Relaxed crystal structures

Ca3Sn2O7 (Cmc21), relaxed in r2SCAN0:
{"group": "Cmc2_1", "cell": {"a": 19.573, "b": 5.527, "c": 5.675}, "sites": [["Ca", "4a", 0, 0.2374, 0], ["Ca", "8b", 0.1913, 0.2417, 0.1088], ["Sn", "8b", 0.1001, 0.2511, 0.5536], ["O", "4a", 0, 0.3502, 0.5895], ["O", "8b", 0.0789, 0.0509, 0.2545], ["O", "8b", 0.12, 0.4491, 0.8505], ["O", "8b", 0.1999, 0.1626, 0.5183]]}

BaSr3Sn4O12 (Pm), relaxed in r2SCAN:
{"group": "Pm", "cell": {"a": 5.768, "b": 8.126, "c": 5.757, "beta": 89.8}, "sites": [["Ba", "1a", 0.0054, 0, 0.0071], ["Sr", "1a", 0.4963, 0, 0.5182], ["Sr", "1b", -0.0022, 0.5, 0.9775], ["Sr", "1b", 0.5023, 0.5, 0.4823], ["Sn", "2c", 0.5017, 0.2524, 0.9992], ["Sn", "2c", 1.0019, 0.252, 0.4964], ["O", "1a", 0.544, 0, 0.9779], ["O", "1a", 0.9403, 0, 0.5023], ["O", "1b", 0.0625, 0.5, 0.4958], ["O", "1b", 0.4382, 0.5, 0.0192], ["O", "2c", 0.2341, 0.232, 0.7658], ["O", "2c", 0.2809, 0.2168, 0.2769], ["O", "2c", 0.7312, 0.2866, 0.7273], ["O", "2c", 0.7754, 0.2822, 0.2247]]}

BaCa2Sn2O7 (Cmc21), relaxed in r2SCAN:
{"group": "Cmc2_1", "cell": {"a": 19.962, "b": 5.787, "c": 5.762}, "sites": [["Ba", "4a", 0, 0.244, 0.035], ["Ca", "8b", 0.1904, 0.2239, 0.0853], ["Sn", "8b", 0.1054, 0.2514, 0.5493], ["O", "4a", 0, 0.2955, 0.5471], ["O", "8b", 0.0932, 0.0214, 0.275], ["O", "8b", 0.1194, 0.4732, 0.8241], ["O", "8b", 0.2041, 0.1748, 0.5153]]}
